Relaxed structures from a DFT study of these cases:
- a 2-atom Mn cluster on α-cristobalite SiO2(101) with 4.9 single silanols per nm²
- a single Mn adatom on α-cristobalite SiO2(101) with 4.9 single silanols per nm²
- a 3-atom Mn cluster on α-cristobalite SiO2(101) with 4.9 single silanols per nm²
- a 4-atom Mn cluster on α-cristobalite SiO2(101) with 4.9 single silanols per nm²
- a 5-atom Mn cluster on α-cristobalite SiO2(101) with 4.9 single silanols per nm²
- a 6-atom Mn cluster on α-cristobalite SiO2(101) with 4.9 single silanols per nm²

They can include metastable forms and reference structures, such as a clean host or a free molecule. Learned potentials proposed many of the starting structures, and made any amorphous part.

A slab (H16Mn5O64Si32, net moment 5 μB), relaxed in r2SCAN+rVV10 with the first 40 atoms held:
117
Lattice="12.8567 0 0 -2.0524 12.6918 0 0 0 26.8" pbc="T T F"
H 7.08 2.814 2
H 3.353 5.987 2
H -0.375 9.16 2
H 8.755 12.333 2
H 1.73 0.184 2.474
H 10.859 3.357 2.474
H 7.132 6.53 2.474
H 3.405 9.703 2.474
O 5.86 1.102 3.332
O 2.133 4.275 3.332
O 11.262 7.448 3.332
O 7.535 10.621 3.332
Si 6.589 2.542 3.355
Si 2.862 5.715 3.355
Si -0.866 8.888 3.355
Si 8.264 12.061 3.355
Si 2.254 0.294 3.843
O 9.267 0.518 3.774
Si 11.383 3.467 3.843
O 5.539 3.691 3.774
Si 7.656 6.64 3.843
O 1.812 6.864 3.774
Si 3.929 9.813 3.843
O 10.941 10.037 3.774
O 0 2.816 3.898
O 9.129 5.989 3.898
O 5.402 9.162 3.898
O 1.675 12.335 3.898
Si 5.232 0.017 4.345
O 2.383 1.84 4.29
Si 1.505 3.19 4.345
O 11.512 5.013 4.29
Si 10.634 6.363 4.345
O 7.785 8.186 4.29
Si 6.907 9.536 4.345
O 4.058 11.359 4.29
O 7.806 2.578 4.414
O 4.078 5.75 4.414
O 0.351 8.923 4.414
O 9.48 12.096 4.414
Si 9.1 1.722 4.837
Si 5.375 4.889 4.85
Si 10.783 11.239 4.848
O 10.409 2.67 4.867
O 6.679 5.845 4.867
Si 1.652 8.065 4.855
O 2.957 9.016 4.864
O -0.776 12.2 4.863
O 5.301 0.662 5.822
O 1.596 3.821 5.827
O 6.895 10.171 5.829
O 10.614 6.974 5.851
O 8.854 1.131 6.315
O 5.163 4.286 6.333
O 10.625 10.652 6.341
O 1.466 7.494 6.356
O 0.172 2.135 7.217
O 1.967 11.555 7.199
Si 4.705 0.321 7.278
Si 0.977 3.536 7.282
O 9.287 5.28 7.345
O 5.65 8.406 7.32
Si 6.34 9.867 7.311
Si 10.068 6.695 7.351
O -0.047 4.723 7.638
O 3.627 1.459 7.669
O 10.949 0.62 7.81
Si 9.478 1.275 7.793
Si 5.731 4.399 7.843
O 9.043 7.855 7.828
Si -1.648 10.845 7.842
O 5.269 10.993 7.757
O 7.208 3.755 7.941
Si 2.026 7.651 7.871
O 3.498 6.99 8.001
O -0.173 10.232 8.004
Si 12.439 1.042 8.245
O -1.564 12.411 8.232
O 9.614 2.816 8.255
O 5.849 5.946 8.294
O 2.165 9.188 8.323
O 7.581 9.956 8.335
O 5.886 0.38 8.39
O 2.129 3.485 8.415
Si 8.718 4.162 8.364
O 11.299 6.709 8.396
Si 5.032 7.336 8.364
Si 1.362 10.595 8.371
O 8.513 0.464 8.797
Si 3.44 2.614 8.785
O 4.728 3.591 8.824
Si -0.245 5.85 8.778
Si 8.884 9.133 8.801
O 10.206 10.037 8.811
Si 5.143 12.226 8.797
O 1.025 6.846 8.855
O 12.48 1.653 9.773
O 5.239 8.024 9.828
O 1.626 11.374 9.761
H 12.346 2.598 9.944
O 8.815 4.793 9.852
O -0.431 4.997 10.148
O 3.183 1.908 10.245
H 3.593 1.028 10.338
O 8.661 8.76 10.393
O 5.116 11.748 10.363
H 0.921 11.469 10.488
H 8.884 4.199 10.603
H 4.859 7.595 10.598
H 7.764 8.473 10.615
H 4.345 11.274 10.697
H -0.505 5.432 10.999
Mn 11.812 0.347 11.566
Mn 7.151 12.306 11.56
Mn 9.173 10.527 11.762
Mn 1.535 1.134 11.872
Mn -1.099 11.267 11.974

A slab (H16Mn5O64Si32, net moment 23 μB), relaxed in r2SCAN+rVV10 with the first 40 atoms held:
117
Lattice="12.8567 0 0 -2.0524 12.6918 0 0 0 26.8" pbc="T T F"
H 7.08 2.814 2
H 3.353 5.987 2
H -0.375 9.16 2
H 8.755 12.333 2
H 1.73 0.184 2.474
H 10.859 3.357 2.474
H 7.132 6.53 2.474
H 3.405 9.703 2.474
O 5.86 1.102 3.332
O 2.133 4.275 3.332
O 11.262 7.448 3.332
O 7.535 10.621 3.332
Si 6.589 2.542 3.355
Si 2.862 5.715 3.355
Si -0.866 8.888 3.355
Si 8.264 12.061 3.355
Si 2.254 0.294 3.843
O 9.267 0.518 3.774
Si 11.383 3.467 3.843
O 5.539 3.691 3.774
Si 7.656 6.64 3.843
O 1.812 6.864 3.774
Si 3.929 9.813 3.843
O 10.941 10.037 3.774
O 0 2.816 3.898
O 9.129 5.989 3.898
O 5.402 9.162 3.898
O 1.675 12.335 3.898
Si 5.232 0.017 4.345
O 2.383 1.84 4.29
Si 1.505 3.19 4.345
O 11.512 5.013 4.29
Si 10.634 6.363 4.345
O 7.785 8.186 4.29
Si 6.907 9.536 4.345
O 4.058 11.359 4.29
O 7.806 2.578 4.414
O 4.078 5.75 4.414
O 0.351 8.923 4.414
O 9.48 12.096 4.414
Si 9.107 1.72 4.849
O 10.407 2.677 4.863
Si 5.378 4.891 4.856
O 6.678 5.849 4.863
Si 1.651 8.068 4.855
O 2.956 9.019 4.863
Si 10.775 11.237 4.851
O -0.775 12.188 4.864
O 5.274 0.643 5.83
O 1.523 3.822 5.83
O 10.654 7.003 5.824
O 6.919 10.186 5.819
O 8.927 1.136 6.343
O 10.532 10.654 6.335
O 5.191 4.327 6.36
O 1.467 7.517 6.364
O 9.2 5.337 7.237
O 5.507 8.492 7.237
O 1.734 11.68 7.219
Si 4.595 0.388 7.269
O 0.1 2.148 7.264
Si 0.876 3.57 7.284
Si 9.987 6.751 7.266
Si 6.273 9.924 7.265
O 3.595 1.61 7.593
O -0.138 4.778 7.635
O 8.967 7.953 7.61
O 5.229 11.101 7.628
Si 9.423 1.355 7.869
Si 5.668 4.505 7.899
Si 1.925 7.729 7.903
Si 11.06 10.833 7.855
O -0.328 10.186 7.992
O 10.884 0.731 8.119
O 7.146 3.91 8.133
O 3.404 7.121 8.148
O 9.535 2.919 8.242
O -1.654 12.394 8.243
O 5.77 6.074 8.296
O 2.053 9.289 8.311
O 5.755 0.386 8.405
Si 12.436 1.086 8.382
O 2.046 3.589 8.402
Si 8.694 4.29 8.374
O 11.148 6.764 8.391
Si 4.957 7.455 8.352
O 7.439 9.959 8.376
Si 1.176 10.657 8.355
Si 8.745 9.084 8.75
Si 5.054 12.263 8.735
O 8.356 0.583 8.813
Si 3.358 2.709 8.761
O 4.628 3.712 8.847
Si -0.382 5.918 8.761
O 0.884 6.922 8.838
O 10.034 10.053 8.838
O 8.914 4.956 9.841
O 5.194 8.178 9.825
O 1.306 11.437 9.764
O -0.211 1.732 9.858
H 6.114 8.175 10.148
H 0.68 1.671 10.227
O 3.024 1.959 10.161
H 9.813 4.909 10.195
O -0.743 5.241 10.195
O 8.33 8.387 10.162
O 4.913 11.46 10.166
H 3.329 1.048 10.269
H 8.796 7.594 10.443
H -0.242 4.474 10.483
H 1.654 10.919 10.554
Mn 3.961 9.585 11.015
H 4.842 11.964 10.993
Mn 1.692 8.609 12.172
Mn 2.722 10.873 12.945
Mn 4.092 8.739 13.622
Mn 1.696 9.285 14.738

A slab (H16Mn5O64Si32, net moment 5 μB), relaxed in r2SCAN+rVV10 with the first 40 atoms held:
117
Lattice="12.8567 0 0 -2.0524 12.6918 0 0 0 26.8" pbc="T T F"
H 7.08 2.814 2
H 3.353 5.987 2
H -0.375 9.16 2
H 8.755 12.333 2
H 1.73 0.184 2.474
H 10.859 3.357 2.474
H 7.132 6.53 2.474
H 3.405 9.703 2.474
O 5.86 1.102 3.332
O 2.133 4.275 3.332
O 11.262 7.448 3.332
O 7.535 10.621 3.332
Si 6.589 2.542 3.355
Si 2.862 5.715 3.355
Si -0.866 8.888 3.355
Si 8.264 12.061 3.355
Si 2.254 0.294 3.843
O 9.267 0.518 3.774
Si 11.383 3.467 3.843
O 5.539 3.691 3.774
Si 7.656 6.64 3.843
O 1.812 6.864 3.774
Si 3.929 9.813 3.843
O 10.941 10.037 3.774
O 0 2.816 3.898
O 9.129 5.989 3.898
O 5.402 9.162 3.898
O 1.675 12.335 3.898
Si 5.232 0.017 4.345
O 2.383 1.84 4.29
Si 1.505 3.19 4.345
O 11.512 5.013 4.29
Si 10.634 6.363 4.345
O 7.785 8.186 4.29
Si 6.907 9.536 4.345
O 4.058 11.359 4.29
O 7.806 2.578 4.414
O 4.078 5.75 4.414
O 0.351 8.923 4.414
O 9.48 12.096 4.414
Si 5.384 4.896 4.843
Si 10.778 11.236 4.847
Si 9.103 1.717 4.852
O 10.408 2.671 4.864
O 6.68 5.855 4.862
Si 1.65 8.064 4.855
O 2.949 9.025 4.863
O -0.774 12.191 4.864
O 5.231 0.633 5.839
O 1.505 3.818 5.836
O 10.661 7.029 5.812
O 6.928 10.198 5.815
O 8.879 1.135 6.339
O 5.239 4.307 6.34
O 10.586 10.614 6.323
O 1.481 7.489 6.358
O 5.437 8.583 7.229
Si 4.617 0.459 7.314
Si 0.861 3.615 7.303
O 9.299 5.341 7.255
Si 10.027 6.786 7.271
Si 6.258 9.976 7.26
O 0.095 2.202 7.353
O 1.749 11.755 7.405
O 3.635 1.701 7.642
O 8.974 7.963 7.615
O 5.263 11.199 7.606
O -0.125 4.838 7.66
Si 9.44 1.327 7.849
Si 5.782 4.59 7.841
Si 11.067 10.853 7.848
Si 1.978 7.693 7.888
O 10.893 0.655 7.99
O 7.23 3.95 8.117
O 3.452 7.082 8.124
O -0.32 10.208 8.089
O 9.595 2.891 8.211
O 5.886 6.164 8.152
O 2.099 9.273 8.241
O -1.62 12.421 8.155
O 5.798 0.504 8.414
Si 12.408 1.077 8.404
O 2.072 3.667 8.395
Si 8.791 4.28 8.377
O 11.203 6.854 8.375
Si 4.994 7.496 8.351
O 7.418 9.961 8.385
Si 1.204 10.598 8.392
Si 3.442 2.894 8.71
Si 8.741 9.104 8.746
O 4.715 3.861 8.82
Si -0.363 5.973 8.802
O 10.019 10.092 8.813
Si 5.058 12.313 8.767
O 8.401 0.586 8.852
O 0.938 6.941 8.866
O 5.224 8.116 9.834
O 12.55 1.577 9.911
O 9.021 4.909 9.855
O 1.296 11.14 9.961
O 3.169 2.283 10.22
H 9.935 4.91 10.18
O -0.782 5.337 10.225
H 6.131 8.087 10.17
O 8.371 8.428 10.178
O 4.671 11.618 10.185
H 2.191 11.218 10.329
H 8.914 7.706 10.506
H 5.192 10.871 10.494
H 3.88 1.871 10.724
H -0.221 4.724 10.751
Mn 1.275 2.122 11.179
Mn -0.415 11.744 11.28
Mn 12.257 0.392 11.608
H 0.476 3.667 11.829
Mn -0.115 2.542 13.262
Mn 1.212 0.313 13.507

A slab (H16Mn5O64Si32, net moment 13 μB), relaxed in PBEsol with the first 40 atoms held:
117
Lattice="12.8567 0 0 -2.0524 12.6918 0 0 0 26.8" pbc="T T F"
H 7.08 2.814 2
H 3.353 5.987 2
H -0.375 9.16 2
H 8.755 12.333 2
H 1.73 0.184 2.474
H 10.859 3.357 2.474
H 7.132 6.53 2.474
H 3.405 9.703 2.474
O 5.86 1.102 3.332
O 2.133 4.275 3.332
O 11.262 7.448 3.332
O 7.535 10.621 3.332
Si 6.589 2.542 3.355
Si 2.862 5.715 3.355
Si -0.866 8.888 3.355
Si 8.264 12.061 3.355
Si 2.254 0.294 3.843
O 9.267 0.518 3.774
Si 11.383 3.467 3.843
O 5.539 3.691 3.774
Si 7.656 6.64 3.843
O 1.812 6.864 3.774
Si 3.929 9.813 3.843
O 10.941 10.037 3.774
O 0 2.816 3.898
O 9.129 5.989 3.898
O 5.402 9.162 3.898
O 1.675 12.335 3.898
Si 5.232 0.017 4.345
O 2.383 1.84 4.29
Si 1.505 3.19 4.345
O 11.512 5.013 4.29
Si 10.634 6.363 4.345
O 7.785 8.186 4.29
Si 6.907 9.536 4.345
O 4.058 11.359 4.29
O 7.806 2.578 4.414
O 4.078 5.75 4.414
O 0.351 8.923 4.414
O 9.48 12.096 4.414
Si 9.103 1.715 4.86
O 10.411 2.673 4.882
Si 5.383 4.89 4.858
O 6.684 5.854 4.881
Si 1.659 8.068 4.87
O 2.963 9.026 4.878
Si 10.781 11.236 4.874
O -0.769 12.195 4.879
O 5.277 0.687 5.815
O 6.893 10.212 5.812
O 1.514 3.792 5.857
O 10.621 6.975 5.856
O 8.868 1.117 6.35
O 5.209 4.276 6.347
O 1.519 7.539 6.401
O 10.604 10.671 6.39
Si 4.589 0.402 7.242
O 1.776 11.661 7.182
O 0.001 2.191 7.329
Si 0.849 3.573 7.32
Si 10.016 6.761 7.346
Si 6.294 9.99 7.292
O 9.213 5.347 7.388
O 5.575 8.535 7.351
O 3.515 1.57 7.576
O -0.086 4.844 7.672
O 8.997 7.968 7.723
O 5.226 11.152 7.663
Si 9.389 1.302 7.878
Si 5.693 4.486 7.885
Si 2.005 7.764 7.944
Si 11.089 10.893 7.935
O 10.836 0.613 8.066
O 9.573 2.872 8.237
O 7.156 3.845 8.16
O 5.832 6.061 8.215
O 3.479 7.15 8.223
O -0.282 10.294 8.181
O 7.524 10.111 8.333
O -1.652 12.463 8.314
O 5.729 0.467 8.391
Si 12.336 1.105 8.433
Si 8.702 4.217 8.432
Si 5.047 7.453 8.446
O 2.117 9.329 8.358
Si 1.263 10.702 8.399
O 2.003 3.507 8.472
O 11.199 6.775 8.454
Si 3.368 2.687 8.742
O 4.625 3.692 8.809
Si -0.303 5.964 8.841
Si 8.751 9.156 8.811
Si 4.991 12.3 8.793
O 8.335 0.581 8.883
O 0.954 6.988 8.897
O 10.079 10.084 8.921
O 1.511 11.516 9.812
O 12.336 1.71 9.937
O 8.89 4.739 9.997
O 5.409 8.046 9.953
H 3.346 0.875 10.149
H 6.385 8.27 10.068
O 3.238 1.861 10.191
O 8.159 8.599 10.231
H 2.419 11.419 10.175
O 4.56 11.661 10.234
H 0.241 2.222 10.26
H 9.82 4.803 10.31
O -0.582 5.301 10.298
H 8.359 7.724 10.663
H 5.172 11.07 10.702
H 0.214 5.102 10.848
Mn 7.407 5.373 11.561
Mn 5.217 6.747 11.706
Mn 3.404 3.147 11.832
Mn 3.008 5.487 11.784
Mn 5.215 4.416 12.449

A slab (H16Mn5O64Si32, net moment 13 μB), relaxed in rev-vdW-DF2 with the first 40 atoms held:
117
Lattice="12.8567 0 0 -2.0524 12.6918 0 0 0 26.8" pbc="T T F"
H 7.08 2.814 2
H 3.353 5.987 2
H -0.375 9.16 2
H 8.755 12.333 2
H 1.73 0.184 2.474
H 10.859 3.357 2.474
H 7.132 6.53 2.474
H 3.405 9.703 2.474
O 5.86 1.102 3.332
O 2.133 4.275 3.332
O 11.262 7.448 3.332
O 7.535 10.621 3.332
Si 6.589 2.542 3.355
Si 2.862 5.715 3.355
Si -0.866 8.888 3.355
Si 8.264 12.061 3.355
Si 2.254 0.294 3.843
O 9.267 0.518 3.774
Si 11.383 3.467 3.843
O 5.539 3.691 3.774
Si 7.656 6.64 3.843
O 1.812 6.864 3.774
Si 3.929 9.813 3.843
O 10.941 10.037 3.774
O 0 2.816 3.898
O 9.129 5.989 3.898
O 5.402 9.162 3.898
O 1.675 12.335 3.898
Si 5.232 0.017 4.345
O 2.383 1.84 4.29
Si 1.505 3.19 4.345
O 11.512 5.013 4.29
Si 10.634 6.363 4.345
O 7.785 8.186 4.29
Si 6.907 9.536 4.345
O 4.058 11.359 4.29
O 7.806 2.578 4.414
O 4.078 5.75 4.414
O 0.351 8.923 4.414
O 9.48 12.096 4.414
Si 9.102 1.713 4.866
O 10.413 2.673 4.892
Si 5.381 4.887 4.865
O 6.687 5.851 4.892
Si 1.657 8.064 4.876
O 2.963 9.025 4.889
Si 10.78 11.234 4.876
O -0.767 12.194 4.89
O 5.28 0.685 5.822
O 6.899 10.213 5.818
O 1.514 3.814 5.851
O 10.627 6.993 5.851
O 8.862 1.102 6.352
O 5.19 4.262 6.352
O 1.501 7.506 6.398
O 10.587 10.652 6.385
O 1.795 11.647 7.201
Si 4.599 0.397 7.256
O 0.048 2.174 7.328
Si 0.853 3.587 7.317
Si 10.008 6.766 7.337
O 5.572 8.518 7.338
Si 6.287 9.982 7.296
O 9.222 5.337 7.361
O 3.516 1.564 7.589
O -0.123 4.83 7.675
O 8.975 7.967 7.713
O 5.216 11.147 7.666
Si 9.416 1.285 7.873
Si 5.71 4.46 7.885
Si 2.013 7.716 7.938
Si -1.746 10.865 7.921
O 10.87 0.588 8.027
O 7.177 3.803 8.119
O -0.265 10.228 8.122
O 9.613 2.86 8.227
O 5.872 6.037 8.224
O 3.487 7.077 8.185
O 2.153 9.286 8.341
O -1.601 12.438 8.299
O 5.739 0.464 8.413
Si 12.37 1.075 8.416
Si 8.72 4.199 8.411
Si 5.05 7.42 8.425
O 7.508 10.096 8.357
Si 1.275 10.649 8.389
O 2.027 3.559 8.455
O 11.19 6.793 8.451
Si 3.368 2.698 8.743
O 4.65 3.675 8.835
Si -0.326 5.956 8.848
Si 8.756 9.155 8.814
Si 5.007 12.295 8.811
O 8.364 0.567 8.887
O 0.958 6.954 8.905
O 10.091 10.078 8.918
O 1.462 11.433 9.828
O 12.341 1.675 9.927
O 5.359 8.01 9.947
O 8.876 4.743 9.973
H 6.319 8.23 10.098
H 3.284 0.912 10.177
O 3.157 1.891 10.195
O 8.206 8.586 10.249
H 0.257 2.131 10.301
H 9.793 4.764 10.326
O -0.628 5.287 10.302
H 2.331 11.307 10.261
O 4.612 11.65 10.262
H 8.528 7.77 10.694
H 5.27 11.136 10.757
H 0.146 5.093 10.883
Mn 7.327 5.313 11.661
Mn 5.099 6.745 11.822
Mn 2.849 5.505 11.923
Mn 3.204 3.099 11.973
Mn 5.099 4.369 12.553

A slab (H16Mn5O64Si32, net moment 13 μB), relaxed in PBEsol with the first 40 atoms held:
117
Lattice="12.8567 0 0 -2.0524 12.6918 0 0 0 26.8" pbc="T T F"
H 7.08 2.814 2
H 3.353 5.987 2
H -0.375 9.16 2
H 8.755 12.333 2
H 1.73 0.184 2.474
H 10.859 3.357 2.474
H 7.132 6.53 2.474
H 3.405 9.703 2.474
O 5.86 1.102 3.332
O 2.133 4.275 3.332
O 11.262 7.448 3.332
O 7.535 10.621 3.332
Si 6.589 2.542 3.355
Si 2.862 5.715 3.355
Si -0.866 8.888 3.355
Si 8.264 12.061 3.355
Si 2.254 0.294 3.843
O 9.267 0.518 3.774
Si 11.383 3.467 3.843
O 5.539 3.691 3.774
Si 7.656 6.64 3.843
O 1.812 6.864 3.774
Si 3.929 9.813 3.843
O 10.941 10.037 3.774
O 0 2.816 3.898
O 9.129 5.989 3.898
O 5.402 9.162 3.898
O 1.675 12.335 3.898
Si 5.232 0.017 4.345
O 2.383 1.84 4.29
Si 1.505 3.19 4.345
O 11.512 5.013 4.29
Si 10.634 6.363 4.345
O 7.785 8.186 4.29
Si 6.907 9.536 4.345
O 4.058 11.359 4.29
O 7.806 2.578 4.414
O 4.078 5.75 4.414
O 0.351 8.923 4.414
O 9.48 12.096 4.414
Si 9.111 1.721 4.864
O 10.414 2.68 4.88
Si 5.38 4.891 4.872
O 6.685 5.849 4.88
Si 1.653 8.065 4.873
O 2.962 9.019 4.88
Si 10.777 11.235 4.868
O -0.769 12.188 4.881
O 5.273 0.624 5.848
O 1.526 3.827 5.835
O 10.663 7.011 5.827
O 6.917 10.176 5.832
O 8.941 1.166 6.38
O 5.192 4.348 6.396
O 1.468 7.527 6.398
O 10.523 10.675 6.371
O 9.157 5.353 7.225
Si 4.578 0.389 7.291
O 0.087 2.14 7.265
Si 0.86 3.571 7.286
Si 9.965 6.763 7.261
O 5.451 8.52 7.277
Si 6.247 9.942 7.28
O 1.689 11.69 7.269
O 3.586 1.638 7.577
O -0.172 4.781 7.614
O 8.939 7.977 7.576
O 5.225 11.154 7.611
Si 9.399 1.404 7.925
Si 11.016 10.848 7.914
Si 5.634 4.537 7.955
Si 1.884 7.745 7.961
O -0.37 10.204 8.082
O 10.861 0.789 8.231
O 7.118 3.958 8.233
O 9.508 2.972 8.313
O 3.365 7.146 8.255
O -1.701 12.408 8.332
Si 12.427 1.132 8.446
O 2.023 3.614 8.419
Si 8.673 4.354 8.424
O 5.729 6.109 8.367
O 11.115 6.781 8.405
Si 4.921 7.503 8.431
O 2.003 9.305 8.38
O 7.408 9.981 8.407
Si 1.14 10.685 8.437
O 5.723 0.4 8.451
Si 3.327 2.708 8.774
Si -0.427 5.898 8.769
Si 8.701 9.066 8.76
Si 5.036 12.275 8.767
O 8.32 0.629 8.857
O 4.595 3.722 8.9
O 0.838 6.91 8.884
O 9.986 10.046 8.891
O 1.283 11.481 9.848
O -0.144 1.839 9.894
O 8.95 5.09 9.861
O 5.227 8.236 9.899
O 2.943 1.911 10.149
H 6.189 8.239 10.144
O 8.251 8.285 10.133
H 3.221 0.97 10.208
H 0.795 1.803 10.183
H 9.887 5.056 10.157
O -0.828 5.162 10.176
O 4.924 11.447 10.19
H -0.465 4.269 10.328
H 8.591 7.376 10.256
H 1.703 10.972 10.627
H 4.581 11.923 10.996
Mn 4.141 9.586 11.225
Mn 1.967 8.85 12.207
Mn 2.981 11.05 12.813
Mn 4.234 8.944 13.624
Mn 2.036 9.634 14.641

A slab (H16Mn5O64Si32, net moment 13 μB), relaxed in rev-vdW-DF2 with the first 40 atoms held:
117
Lattice="12.8567 0 0 -2.0524 12.6918 0 0 0 26.8" pbc="T T F"
H 7.08 2.814 2
H 3.353 5.987 2
H -0.375 9.16 2
H 8.755 12.333 2
H 1.73 0.184 2.474
H 10.859 3.357 2.474
H 7.132 6.53 2.474
H 3.405 9.703 2.474
O 5.86 1.102 3.332
O 2.133 4.275 3.332
O 11.262 7.448 3.332
O 7.535 10.621 3.332
Si 6.589 2.542 3.355
Si 2.862 5.715 3.355
Si -0.866 8.888 3.355
Si 8.264 12.061 3.355
Si 2.254 0.294 3.843
O 9.267 0.518 3.774
Si 11.383 3.467 3.843
O 5.539 3.691 3.774
Si 7.656 6.64 3.843
O 1.812 6.864 3.774
Si 3.929 9.813 3.843
O 10.941 10.037 3.774
O 0 2.816 3.898
O 9.129 5.989 3.898
O 5.402 9.162 3.898
O 1.675 12.335 3.898
Si 5.232 0.017 4.345
O 2.383 1.84 4.29
Si 1.505 3.19 4.345
O 11.512 5.013 4.29
Si 10.634 6.363 4.345
O 7.785 8.186 4.29
Si 6.907 9.536 4.345
O 4.058 11.359 4.29
O 7.806 2.578 4.414
O 4.078 5.75 4.414
O 0.351 8.923 4.414
O 9.48 12.096 4.414
Si 9.108 1.716 4.868
O 10.416 2.678 4.891
Si 5.379 4.888 4.876
O 6.687 5.849 4.891
Si 1.652 8.063 4.875
O 2.964 9.02 4.891
Si 10.775 11.232 4.871
O -0.768 12.189 4.891
O 5.278 0.646 5.844
O 1.524 3.83 5.84
O 10.659 7.012 5.833
O 6.919 10.193 5.83
O 8.918 1.13 6.373
O 5.179 4.322 6.391
O 1.46 7.495 6.389
O 10.517 10.645 6.364
O 9.199 5.324 7.25
O 1.721 11.676 7.245
Si 4.587 0.392 7.289
O 0.103 2.132 7.284
Si 0.868 3.572 7.301
Si 9.979 6.754 7.279
O 5.502 8.483 7.259
Si 6.263 9.93 7.283
O 3.574 1.622 7.601
O -0.171 4.776 7.645
O 8.935 7.953 7.613
O 5.204 11.108 7.644
Si 9.425 1.344 7.909
Si 5.67 4.496 7.941
Si 1.928 7.711 7.94
Si 11.06 10.812 7.894
O -0.327 10.143 8.021
O 10.889 0.695 8.156
O 7.151 3.876 8.166
O 3.409 7.081 8.189
O 9.566 2.914 8.294
O 2.077 9.279 8.34
O -1.629 12.378 8.294
O 5.739 0.405 8.449
Si 12.444 1.075 8.425
O 2.035 3.616 8.436
Si 8.702 4.284 8.412
O 5.801 6.07 8.351
O 11.136 6.79 8.422
Si 4.963 7.452 8.4
O 7.432 9.986 8.408
Si 1.179 10.642 8.394
Si 3.341 2.708 8.796
Si -0.402 5.912 8.795
Si 8.724 9.073 8.781
Si 5.037 12.255 8.783
O 8.351 0.58 8.865
O 4.626 3.706 8.907
O 0.882 6.907 8.892
O 10.031 10.032 8.894
O 1.294 11.431 9.816
O -0.202 1.739 9.907
O 8.917 4.978 9.883
O 5.217 8.188 9.88
O 2.981 1.933 10.193
H 9.829 4.931 10.234
O -0.79 5.216 10.229
H 6.159 8.179 10.178
O 8.28 8.344 10.186
O 4.894 11.444 10.219
H 3.281 1.004 10.279
H 0.709 1.689 10.26
H 8.693 7.491 10.409
H -0.322 4.403 10.485
H 1.645 10.909 10.607
H 4.659 11.962 11.024
Mn 4.082 9.52 11.25
Mn 1.88 8.664 12.175
Mn 2.853 10.895 12.923
Mn 4.176 8.756 13.648
Mn 1.91 9.323 14.673

A slab (H16Mn6O64Si32, net moment 26 μB), relaxed in r2SCAN+rVV10 with the first 40 atoms held:
118
Lattice="12.8567 0 0 -2.0524 12.6918 0 0 0 26.8" pbc="T T F"
H 7.08 2.814 2
H 3.353 5.987 2
H -0.375 9.16 2
H 8.755 12.333 2
H 1.73 0.184 2.474
H 10.859 3.357 2.474
H 7.132 6.53 2.474
H 3.405 9.703 2.474
O 5.86 1.102 3.332
O 2.133 4.275 3.332
O 11.262 7.448 3.332
O 7.535 10.621 3.332
Si 6.589 2.542 3.355
Si 2.862 5.715 3.355
Si -0.866 8.888 3.355
Si 8.264 12.061 3.355
Si 2.254 0.294 3.843
O 9.267 0.518 3.774
Si 11.383 3.467 3.843
O 5.539 3.691 3.774
Si 7.656 6.64 3.843
O 1.812 6.864 3.774
Si 3.929 9.813 3.843
O 10.941 10.037 3.774
O 0 2.816 3.898
O 9.129 5.989 3.898
O 5.402 9.162 3.898
O 1.675 12.335 3.898
Si 5.232 0.017 4.345
O 2.383 1.84 4.29
Si 1.505 3.19 4.345
O 11.512 5.013 4.29
Si 10.634 6.363 4.345
O 7.785 8.186 4.29
Si 6.907 9.536 4.345
O 4.058 11.359 4.29
O 7.806 2.578 4.414
O 4.078 5.75 4.414
O 0.351 8.923 4.414
O 9.48 12.096 4.414
Si 1.644 8.061 4.848
Si 9.107 1.721 4.856
O 10.41 2.674 4.865
Si 5.377 4.895 4.857
O 6.682 5.847 4.863
O 2.95 9.018 4.867
Si 10.781 11.238 4.85
O -0.773 12.193 4.866
O 5.232 0.656 5.826
O 1.531 3.835 5.823
O 10.7 7.02 5.81
O 6.906 10.139 5.848
O 1.397 7.461 6.323
O 10.597 10.657 6.346
O 8.932 1.173 6.37
O 5.195 4.347 6.367
O 9.25 5.324 7.182
Si 10.026 6.745 7.238
Si 4.61 0.429 7.292
O 0.152 2.13 7.253
Si 0.886 3.573 7.274
Si 6.292 9.907 7.325
O 1.816 11.683 7.335
O 5.477 8.518 7.367
O -0.163 4.749 7.626
O 8.99 7.942 7.552
O 3.585 1.618 7.654
O 5.315 11.152 7.678
Si 1.947 7.62 7.836
Si 9.456 1.385 7.893
Si 5.696 4.556 7.898
O 3.409 6.965 7.949
Si -1.742 10.84 7.87
O 10.921 0.756 8.104
O 7.175 3.937 8.092
O -0.27 10.206 8.073
O 2.094 9.186 8.218
O 9.56 2.947 8.29
Si 8.716 4.322 8.345
O 5.805 6.106 8.329
O -1.62 12.397 8.27
O 5.817 0.483 8.366
Si 12.472 1.094 8.385
O 2.055 3.625 8.392
O 11.173 6.769 8.375
Si 4.883 7.439 8.437
O 7.49 9.896 8.418
Si 1.275 10.563 8.368
Si 8.824 9.045 8.723
Si 3.375 2.777 8.774
O 4.67 3.735 8.845
Si -0.378 5.893 8.756
O 0.913 6.864 8.827
O 10.088 10.037 8.825
Si 5.087 12.335 8.751
O 8.418 0.607 8.864
O 8.912 5.088 9.776
O -0.177 1.758 9.854
O 4.746 8.04 9.914
O 1.558 11.197 9.852
H 8.679 7.215 10.041
O 8.69 8.185 10.126
H 0.714 1.707 10.224
O 3.007 2.129 10.221
H 9.777 4.988 10.197
O -0.759 5.222 10.187
O 4.796 11.71 10.248
H 3.89 11.386 10.373
H -0.283 4.435 10.468
H 5.438 8.407 10.521
H 1.244 10.697 10.611
H 3.659 1.584 10.667
Mn 6.13 10.935 11.758
Mn 7.935 9.024 11.946
Mn 8.423 11.407 12.865
Mn 5.769 8.901 13.36
Mn 6.153 11.301 14.379
Mn 8.085 9.288 14.565
